Relaxed surfaces of K2Ba4TeNi5O18 (P-3m1)

Miller indices refer to the conventional cell with roughly a = 5.7 Å, c = 14.6 Å. A slab's termination, or an adsorbate's site, needn't be the most stable one. Unless it was free, the lattice is the bulk crystal's, which may come from another functional.

A (10-15) slab (20 Ba, 10 K, 25 Ni, 90 O and 5 Te atoms), relaxed in r2SCAN+U with the first 54 atoms held:
150
Lattice="5.6893 0 0 2.8446 28.6397 0 0 0 28.248" pbc="T T F"
O 5.689 20.279 11.917
K 2.845 5.309 12.033
O 1.616 0.707 12.103
O 4.073 0.707 12.103
O 5.689 5.545 12.065
Ni 2.845 12.979 12.088
Te 5.689 7.449 12.421
O 1.616 14.19 12.74
O 4.073 14.19 12.74
Ni 2.845 1.919 12.755
O 5.689 9.352 12.778
K 2.845 9.588 12.81
O 2.845 23.258 12.925
O 4.442 18.422 13.018
O 6.936 18.422 13.018
Ba 5.689 23.077 13.018
Ni 2.845 25.101 13.212
O 1.584 3.185 13.464
O 4.105 3.185 13.464
O 2.845 26.94 13.53
Ba 5.689 27.204 13.538
Ni 5.689 19.65 13.678
Ba 5.689 12.095 13.817
O 2.845 12.36 13.825
O 1.261 7.474 13.891
O 4.429 7.474 13.891
Ni 2.845 14.198 14.144
Ba 5.689 16.222 14.337
O 4.442 20.877 14.337
O 6.936 20.877 14.337
O 2.845 16.041 14.43
K 5.689 1.071 14.546
O 2.845 1.307 14.578
Ni 5.689 8.741 14.601
O 4.073 25.109 14.615
O 7.305 25.109 14.615
Te 2.845 3.211 14.934
O 2.845 5.114 15.29
K 5.689 5.35 15.323
O 1.229 9.952 15.253
O 4.46 9.952 15.253
Ni 2.845 26.32 15.267
O 5.689 19.02 15.438
O 1.598 14.184 15.531
O 4.091 14.184 15.531
Ba 2.845 18.839 15.531
Ni 5.689 20.863 15.724
O 5.689 22.701 16.043
O 4.105 27.587 15.977
O 7.273 27.587 15.977
Ba 2.845 22.966 16.051
Ni 2.845 15.411 16.19
Ba 2.845 7.857 16.33
O 5.689 8.122 16.338
O 4.977 26.722 7.689
O 6.409 26.723 7.691
O 5.689 3.308 7.753
O 6.214 16.61 7.969
Ni 5.689 4.951 8.176
O 5.036 16.002 8.257
Ba 2.845 2.943 8.351
O 5.689 6.809 8.478
O 1.428 11.863 8.598
O 4.256 11.86 8.597
Ni 5.691 28.138 8.595
O 2.866 20.972 8.73
Ba 2.844 7.555 8.861
Ni 2.855 22.624 9.135
Ba 5.699 20.61 9.245
O 1.616 0.72 9.305
O 4.075 0.721 9.306
O 2.85 24.497 9.382
O 1.294 4.988 9.513
O 4.395 4.987 9.513
Ni 5.736 17.229 9.518
Ba 5.693 24.901 9.565
O 2.842 9.78 9.84
Te 2.842 11.684 9.778
K 5.683 13.707 9.867
K 5.687 10.014 9.967
Ni 5.689 6.169 10.206
O 4.47 18.393 10.226
O 6.939 18.451 10.236
O 2.841 13.652 10.343
O 4.162 22.663 10.449
O 7.228 22.66 10.441
O 5.69 27.475 10.443
Ni 2.845 0.685 10.686
Ba 2.846 27.486 10.651
O 1.252 7.41 10.945
O 4.437 7.41 10.945
O 2.845 2.543 11.007
Ba 5.689 2.857 11.099
Ni 2.847 23.89 11.138
O 5.665 16.586 11.26
O 1.618 11.754 11.399
O 4.071 11.755 11.397
Ba 2.858 16.248 11.46
Ni 5.697 18.411 11.624
O 4.087 25.112 11.793
O 7.294 25.11 11.791
Ba 2.843 20.43 11.908
O 1.591 3.243 16.404
O 4.098 3.243 16.404
Ni 5.689 9.955 16.663
O 5.689 11.771 16.931
O 4.082 16.687 16.909
O 7.297 16.687 16.909
Ba 2.845 11.983 17.046
Ni 2.845 4.485 17.146
O 4.444 20.805 17.09
O 6.934 20.805 17.09
O 2.845 25.756 17.087
O 5.689 0.983 17.361
K 5.689 25.596 17.447
Te 2.845 27.753 17.443
K 2.845 0.87 17.598
O 1.56 5.66 17.862
O 4.13 5.66 17.862
O 2.845 14.817 17.93
Ni 5.689 21.924 17.874
O 1.231 9.91 18.04
O 4.458 9.91 18.04
Ba 5.689 14.581 18.322
Ni 2.845 16.589 18.286
Ba 5.689 18.537 18.295
Ba 5.689 3.228 18.62
Ni 5.689 11.289 18.65
O 4.421 23.103 18.714
O 6.957 23.103 18.715
O 2.844 3.832 18.863
O 2.845 18.479 18.91
O 4.104 27.691 18.892
O 7.277 27.692 18.894
Ba 5.689 7.834 19.051
Ni 2.845 5.693 19.188
O 4.493 12.425 19.221
O 6.886 12.425 19.221
K 2.844 21.025 19.315
O 5.689 21.017 19.48
O 2.845 7.318 19.644
O 4.203 16.598 19.716
O 7.176 16.598 19.716
Ni 0.002 0.025 19.912
K 2.844 25.408 19.87
Te 5.689 23.19 20.194
O 5.688 25.029 20.303
Ni 2.845 17.508 20.354
O 0.695 1.445 20.797
O 5.001 1.446 20.798

A (10-15) slab (20 Ba, 10 K, 25 Ni, 90 O and 5 Te atoms), relaxed in r2SCAN+U with the first 54 atoms held:
150
Lattice="5.6893 0 0 2.8446 28.6397 0 0 0 28.248" pbc="T T F"
O 5.689 20.279 11.917
K 2.845 5.309 12.033
O 1.616 0.707 12.103
O 4.073 0.707 12.103
O 5.689 5.545 12.065
Ni 2.845 12.979 12.088
Te 5.689 7.449 12.421
O 1.616 14.19 12.74
O 4.073 14.19 12.74
Ni 2.845 1.919 12.755
O 5.689 9.352 12.778
K 2.845 9.588 12.81
O 2.845 23.258 12.925
O 4.442 18.422 13.018
O 6.936 18.422 13.018
Ba 5.689 23.077 13.018
Ni 2.845 25.101 13.212
O 1.584 3.185 13.464
O 4.105 3.185 13.464
O 2.845 26.94 13.53
Ba 5.689 27.204 13.538
Ni 5.689 19.65 13.678
Ba 5.689 12.095 13.817
O 2.845 12.36 13.825
O 1.261 7.474 13.891
O 4.429 7.474 13.891
Ni 2.845 14.198 14.144
Ba 5.689 16.222 14.337
O 4.442 20.877 14.337
O 6.936 20.877 14.337
O 2.845 16.041 14.43
K 5.689 1.071 14.546
O 2.845 1.307 14.578
Ni 5.689 8.741 14.601
O 4.073 25.109 14.615
O 7.305 25.109 14.615
Te 2.845 3.211 14.934
O 2.845 5.114 15.29
K 5.689 5.35 15.323
O 1.229 9.952 15.253
O 4.46 9.952 15.253
Ni 2.845 26.32 15.267
O 5.689 19.02 15.438
O 1.598 14.184 15.531
O 4.091 14.184 15.531
Ba 2.845 18.839 15.531
Ni 5.689 20.863 15.724
O 5.689 22.701 16.043
O 4.105 27.587 15.977
O 7.273 27.587 15.977
Ba 2.845 22.966 16.051
Ni 2.845 15.411 16.19
Ba 2.845 7.857 16.33
O 5.689 8.122 16.338
O 5.69 3.315 7.739
O 4.977 26.723 7.689
O 6.409 26.725 7.69
O 6.215 16.61 7.968
Ni 5.689 4.954 8.172
O 5.038 16.001 8.258
Ba 2.844 2.946 8.353
O 5.689 6.813 8.478
O 1.426 11.867 8.603
O 4.256 11.863 8.601
Ni 5.691 28.142 8.592
O 2.867 20.974 8.727
Ba 2.844 7.543 8.864
Ni 2.855 22.625 9.133
Ba 5.698 20.61 9.244
O 1.616 0.724 9.305
O 4.075 0.725 9.306
O 2.849 24.498 9.382
O 1.294 4.989 9.512
O 4.395 4.989 9.512
Ni 5.737 17.23 9.517
Ba 5.693 24.907 9.566
O 2.841 9.782 9.835
Te 2.841 11.685 9.776
K 5.681 13.714 9.871
K 5.687 10.012 9.959
Ni 5.689 6.17 10.205
O 4.468 18.394 10.228
O 6.939 18.452 10.236
O 2.841 13.651 10.345
O 4.161 22.663 10.448
O 7.228 22.659 10.44
O 5.69 27.476 10.446
Ba 2.846 27.489 10.646
Ni 2.845 0.686 10.686
O 1.253 7.412 10.947
O 4.436 7.412 10.947
O 2.845 2.544 11.009
Ba 5.689 2.855 11.101
Ni 2.847 23.891 11.138
O 5.665 16.585 11.264
O 1.618 11.755 11.398
O 4.07 11.756 11.395
Ba 2.858 16.264 11.467
Ni 5.697 18.411 11.623
O 4.086 25.111 11.794
O 7.294 25.11 11.792
Ba 2.843 20.431 11.905
O 1.591 3.243 16.404
O 4.098 3.243 16.404
Ni 5.689 9.956 16.669
O 5.689 11.777 16.894
Ba 2.844 11.938 16.941
O 4.083 16.684 16.913
O 7.295 16.683 16.913
Ni 2.845 4.487 17.146
O 4.445 20.804 17.09
O 6.934 20.804 17.09
O 2.845 25.757 17.088
O 5.689 0.984 17.362
K 5.689 25.596 17.443
Te 2.845 27.754 17.443
K 2.845 0.871 17.594
O 1.56 5.663 17.86
O 4.129 5.663 17.861
O 2.845 14.818 17.93
Ni 5.689 21.923 17.875
O 1.221 9.914 18.04
O 4.466 9.913 18.039
Ba 5.689 14.55 18.343
Ni 2.845 16.585 18.288
Ba 5.689 18.534 18.297
Ba 5.689 3.233 18.616
Ni 5.688 11.373 18.631
O 4.421 23.102 18.715
O 6.958 23.102 18.714
O 2.845 3.836 18.864
O 2.845 18.479 18.924
O 4.102 27.692 18.894
O 7.276 27.692 18.893
Ba 5.689 7.852 19.056
O 1.291 12.404 19.08
O 4.397 12.405 19.078
Ni 2.844 5.698 19.188
K 2.845 21.025 19.315
O 5.689 21.016 19.48
O 2.844 7.321 19.649
O 4.202 16.588 19.719
O 7.177 16.587 19.719
Ni 5.688 0.025 19.913
K 2.845 25.408 19.867
Te 5.69 23.191 20.194
O 5.69 25.029 20.302
Ni 2.845 17.499 20.36
O 0.689 1.443 20.802
O 4.996 1.443 20.801

A (10-11) slab (12 Ba, 6 K, 15 Ni, 54 O and 3 Te atoms), relaxed in r2SCAN+U with the first 41 atoms held:
90
Lattice="5.6893 0 0 2.8446 15.4146 0 0 0 30.5056" pbc="T T F"
Ni 2.845 7.6 12.095
O 4.105 11.287 12.571
O 7.273 11.287 12.571
K 5.689 14.14 12.569
O 2.845 13.941 12.698
Ni 2.845 9.864 12.859
O 2.845 6.015 13.08
O 1.616 8.521 13.155
O 4.073 8.521 13.155
Ba 5.689 5.939 13.268
Te 2.845 12.265 13.669
Ba 2.845 3.176 14.07
O 1.229 0.594 14.184
O 4.46 0.594 14.184
O 5.689 3.1 14.258
Ni 2.845 14.666 14.479
O 2.845 10.589 14.64
K 5.689 10.389 14.77
O 4.105 13.243 14.767
O 7.273 13.243 14.767
Ni 5.689 1.516 15.243
Ba 2.845 7.832 15.64
O 1.247 5.131 15.703
O 4.442 5.131 15.703
O 5.689 7.626 15.807
Ni 5.689 3.77 16.003
O 2.845 15.329 16.2
O 1.247 2.409 16.304
O 4.442 2.409 16.304
Ba 5.689 15.123 16.367
Ni 5.689 6.025 16.764
O 4.429 9.712 17.24
O 6.95 9.712 17.24
K 2.845 12.565 17.237
O 5.689 12.366 17.367
Ni 5.689 8.289 17.528
O 5.689 4.441 17.749
O 4.46 6.946 17.823
O 6.918 6.946 17.823
Ba 2.845 4.364 17.937
Te 5.689 10.69 18.338
O 2.845 0.22 7.881
K 5.689 0.728 7.934
Te 5.689 13.706 8.733
O 1.602 2.132 9.52
O 4.088 2.132 9.52
Ni 2.845 0.763 9.648
O 2.845 4.619 9.63
Ba 5.689 4.712 9.676
O 5.689 12.135 9.845
O 4.414 14.695 9.828
O 6.965 14.695 9.828
K 2.845 12.47 10.337
Ni 2.845 3.012 10.566
O 1.585 6.671 11.065
O 4.104 6.671 11.065
O 2.845 9.231 11.148
Ba 5.689 9.575 11.105
Ni 2.845 5.315 11.334
O 2.845 1.355 11.475
O 1.588 3.931 11.649
O 4.101 3.931 11.649
Ba 5.689 1.275 11.684
Ba 5.689 1.651 18.694
O 4.452 14.432 18.845
O 6.927 14.432 18.845
O 2.845 1.532 18.887
Ni 5.689 13.088 19.153
O 5.689 9 19.306
O 4.416 11.676 19.427
O 6.962 11.676 19.427
K 2.845 8.994 19.56
Ni 5.689 15.372 19.906
O 1.586 3.593 20.323
O 4.104 3.593 20.323
Ba 5.689 6.302 20.281
O 2.845 6.203 20.518
Ni 2.845 2.213 20.637
Ba 2.845 13.7 20.832
O 1.579 0.87 20.919
O 4.11 0.87 20.919
O 5.689 13.771 20.85
Ni 2.845 4.481 21.403
O 2.133 8.371 22.121
O 3.557 8.371 22.121
Ni 2.845 6.7 22.238
O 2.845 2.92 22.344
Ba 5.689 3.046 22.405
O 1.585 5.376 22.423
O 4.105 5.376 22.423

A (11-24) slab (20 Ba, 10 K, 25 Ni, 90 O and 5 Te atoms), relaxed in r2SCAN+U with the first 54 atoms held:
150
Lattice="9.8541 0 0 0 18.515 0 0 0 26.7896" pbc="T T F"
O 5.655 7.991 11.36
O 4.207 17.324 11.401
O 0.728 7.793 11.615
O 9.134 17.108 11.678
Ni 0 6.027 11.838
Ba 8.212 1.448 11.876
O 3.487 1.458 11.884
O 6.383 10.782 11.936
Ni 0 15.406 11.933
K 1.642 10.898 12.027
O 9.145 4.342 12.083
O 0.709 13.695 12.157
O 4.218 4.104 12.388
K 3.285 6.901 12.519
O 5.637 13.458 12.463
Ni 4.927 2.394 12.613
O 8.398 7.018 12.61
Ni 4.927 11.773 12.708
O 1.44 16.342 12.662
Ba 6.569 16.352 12.669
O 5.647 0.692 12.868
O 4.199 10.007 12.93
O 0.72 0.476 13.145
O 9.126 9.808 13.185
Ba 8.212 12.59 13.345
O 6.346 3.349 13.357
Ba 1.642 3.461 13.445
Te 0 8.026 13.395
O 3.508 12.702 13.432
Ni 0 17.283 13.395
O 0.728 6.243 13.604
O 9.134 15.576 13.645
O 5.655 6.045 13.859
O 4.207 15.36 13.922
Ni 4.927 4.279 14.082
Ba 3.285 18.215 14.12
O 8.414 18.225 14.128
O 1.456 9.033 14.18
Ni 4.927 13.658 14.177
O 4.218 2.594 14.327
K 6.569 9.15 14.271
O 5.637 11.947 14.401
O 9.145 2.356 14.632
O 0.709 11.709 14.707
K 8.212 5.153 14.763
Ni 0 0.645 14.857
O 3.471 5.27 14.854
Ba 1.642 14.604 14.913
O 6.367 14.594 14.906
Ni 0 10.025 14.952
O 0.72 17.458 15.112
O 9.126 8.259 15.174
O 4.199 8.06 15.429
O 5.647 17.243 15.389
O 4.123 7.376 7.95
O 5.778 16.882 8.011
O 5.205 4.059 8.154
Ni 4.925 5.735 8.245
O 8.227 10.709 8.224
K 3.457 11.152 8.275
O 4.507 13.599 8.306
Ni 4.951 15.218 8.31
O 1.58 1.356 8.508
Ba 6.613 1.625 8.504
O 0.737 3.851 8.707
O 9.114 13.308 8.706
O 0.983 9.961 8.816
O 6.234 6.764 8.874
Te 9.722 11.446 8.946
O 3.606 16.199 8.933
Ni 0.085 2.106 9.018
O 9.001 0.535 9.161
Ba 1.609 7.183 9.167
Ba 8.258 16.476 9.182
O 4.297 0.346 9.44
O 5.541 9.499 9.352
O 8.374 3.168 9.645
Ni 4.861 7.738 9.6
O 1.405 12.517 9.643
Ba 3.119 3.121 9.68
Ni 4.991 17.165 9.671
K 6.624 12.642 9.761
O 4.172 5.976 9.85
O 5.71 15.409 9.918
K 8.053 8.594 10.03
O 9.156 5.884 10.145
O 0.71 15.238 10.215
Ni 9.81 4.137 10.33
Ba 1.718 18.077 10.343
O 3.433 8.715 10.415
Ni 0.01 13.535 10.425
O 6.407 18.103 10.447
O 0.642 2.431 10.692
O 9.144 11.768 10.748
O 5.652 2.233 10.903
O 4.192 11.543 10.923
Ba 3.239 14.31 11.016
O 1.411 5.111 11.079
Ni 4.937 0.51 11.162
Ba 6.651 5.131 11.166
Te 4.918 9.761 11.161
O 8.433 14.477 11.169
O 1.421 1.574 15.621
Te 4.936 6.29 15.629
Ba 3.203 10.921 15.623
Ni 4.917 15.541 15.627
O 8.443 10.94 15.711
Ba 6.616 1.741 15.773
O 5.663 4.508 15.867
O 4.202 13.818 15.887
O 0.71 4.284 16.042
O 9.212 13.62 16.098
O 3.447 16.464 16.343
Ni 9.844 2.517 16.365
O 6.421 7.336 16.374
Ba 8.136 16.49 16.446
Ni 0.044 11.915 16.459
O 9.144 0.813 16.575
O 0.699 10.167 16.645
K 1.801 7.457 16.759
O 4.144 0.643 16.872
O 5.683 10.075 16.939
K 3.23 3.409 17.029
O 8.449 3.535 17.147
O 1.481 12.884 17.145
Ba 6.736 12.93 17.109
Ni 4.863 17.401 17.119
Ni 4.993 8.313 17.189
O 4.313 6.552 17.438
O 5.557 15.706 17.35
Ba 8.245 8.869 17.622
O 0.853 15.516 17.629
Ba 1.597 18.091 17.608
Te 0.133 4.606 17.844
Ni 9.769 13.945 17.771
O 3.62 9.287 17.915
O 6.248 18.367 17.857
O 8.871 6.091 17.974
O 0.741 2.743 18.084
O 9.117 12.201 18.082
Ba 3.241 14.427 18.286
O 8.274 14.695 18.281
Ni 4.903 0.833 18.48
O 5.347 2.453 18.483
K 6.397 4.899 18.514
Ni 4.929 10.317 18.544
O 1.627 5.343 18.566
O 4.649 11.993 18.636
O 5.731 8.675 18.839
O 4.076 17.685 18.779
